Relaxed surfaces of Cs2PtI6O18 (R-3)

Miller indices refer to the conventional cell with roughly a = 11.5 Å, c = 11.3 Å. A slab's termination, or an adsorbate's site, needn't be the most stable one. Unless it was free, the lattice is the bulk crystal's, which may come from another functional.

A (10-11) slab (2 Cs, 6 I, 18 O and 1 Pt atoms), relaxed in r2SCAN with the first 7 atoms held:
27
Lattice="7.7954 0 0 -0.9579 7.7363 0 0 0 22.5227" pbc="T T F"
I 2.112 7.288 8.779
O 3.979 1.049 9.208
O 6.23 7.033 9.627
Pt 4.922 5.569 10.017
O 3.614 4.104 10.407
O 6.822 2.352 10.826
I -0.064 3.849 11.255
O 7.078 3.141 6.711
O 6.137 7.495 6.936
O 1.949 7.458 7.023
Cs 2.863 3.133 7.333
I 6.938 4.831 7.284
O 0.587 4.98 8.337
I 7.024 0.754 8.417
O 5.666 4.375 8.596
O 3.627 6.139 8.598
O 0.938 1.219 8.681
O 2.068 2.182 11.354
O 6.217 4.999 11.435
O 4.179 6.763 11.437
I 3.778 2.649 11.619
O 1.464 6.157 11.707
Cs 0.144 0.269 12.7
I 2.912 6.31 12.754
O 0.098 3.677 13.01
O 3.704 3.648 13.098
O 3.732 0.266 13.324

A (10-11) slab with CO added as an adsorbate (1 C, 2 Cs, 6 I, 19 O and 1 Pt atoms), relaxed in r2SCAN with the first 11 atoms held:
29
Lattice="7.7954 0 0 -0.9579 7.7363 0 0 0 22.5227" pbc="T T F"
O 7.078 3.141 6.705
O 6.137 7.495 6.93
O 1.949 7.458 7.017
Cs 2.863 3.133 7.327
I 6.938 4.831 7.278
O 0.587 4.98 8.331
I 7.024 0.754 8.411
O 5.666 4.375 8.59
O 3.627 6.139 8.592
O 0.938 1.219 8.675
I 2.112 7.288 8.773
O 3.996 1.047 9.21
O 6.184 7.059 9.679
Pt 4.893 5.547 10.007
O 3.614 4.014 10.245
O 6.67 2.275 10.766
O 1.988 2.169 11.292
I -0.176 3.729 11.281
O 6.155 4.938 11.443
O 4.098 6.72 11.42
I 3.699 2.639 11.544
O 1.423 5.975 11.796
Cs 0.096 0.173 12.683
I 2.881 6.285 12.791
O -0.091 3.467 13.031
O 3.597 3.735 12.964
O 3.605 0.269 13.24
C 5.662 5.076 14.853
O 5.766 4.169 15.51

A (10-11) slab with H2O added as an adsorbate (2 Cs, 2 H, 6 I, 19 O and 1 Pt atoms), relaxed in r2SCAN with the first 11 atoms held:
30
Lattice="7.7954 0 0 -0.9579 7.7363 0 0 0 22.5227" pbc="T T F"
O 7.078 3.141 6.705
O 6.137 7.495 6.93
O 1.949 7.458 7.017
Cs 2.863 3.133 7.327
I 6.938 4.831 7.278
O 0.587 4.98 8.331
I 7.024 0.754 8.411
O 5.666 4.375 8.59
O 3.627 6.139 8.592
O 0.938 1.219 8.675
I 2.112 7.288 8.773
O 3.99 1.051 9.209
O 6.193 7.055 9.669
Pt 4.898 5.553 10.002
O 3.605 4.034 10.282
O 6.71 2.283 10.806
O 1.984 2.185 11.33
I -0.149 3.751 11.288
O 6.179 4.953 11.416
O 4.106 6.748 11.393
I 3.704 2.631 11.555
O 1.435 6.046 11.857
Cs 0.034 0.165 12.806
I 2.928 6.345 12.805
O 3.627 3.689 13.006
O -0.1 3.556 13.055
O 3.703 0.336 13.242
H 6.415 4.817 13.976
H 4.958 4.567 14.139
O 5.623 5.24 14.349

A (10-11) slab (2 Cs, 6 I, 18 O and 1 Pt atoms), relaxed in r2SCAN with the first 11 atoms held:
27
Lattice="7.7954 0 0 -0.9579 7.7363 0 0 0 22.5227" pbc="T T F"
O 7.078 3.141 6.705
O 6.137 7.495 6.93
O 1.949 7.458 7.017
Cs 2.863 3.133 7.327
I 6.938 4.831 7.278
O 0.587 4.98 8.331
I 7.024 0.754 8.411
O 5.666 4.375 8.59
O 3.627 6.139 8.592
O 0.938 1.219 8.675
I 2.112 7.288 8.773
O 3.998 1.045 9.21
O 6.183 7.06 9.681
Pt 4.891 5.546 10.008
O 3.612 4.014 10.239
O 6.663 2.271 10.758
O 1.99 2.162 11.275
I -0.182 3.724 11.276
O 6.147 4.933 11.45
O 4.092 6.714 11.423
I 3.693 2.643 11.545
O 1.416 5.963 11.798
Cs 0.114 0.185 12.661
I 2.874 6.277 12.793
O -0.08 3.447 13.021
O 3.567 3.746 12.957
O 3.592 0.262 13.24
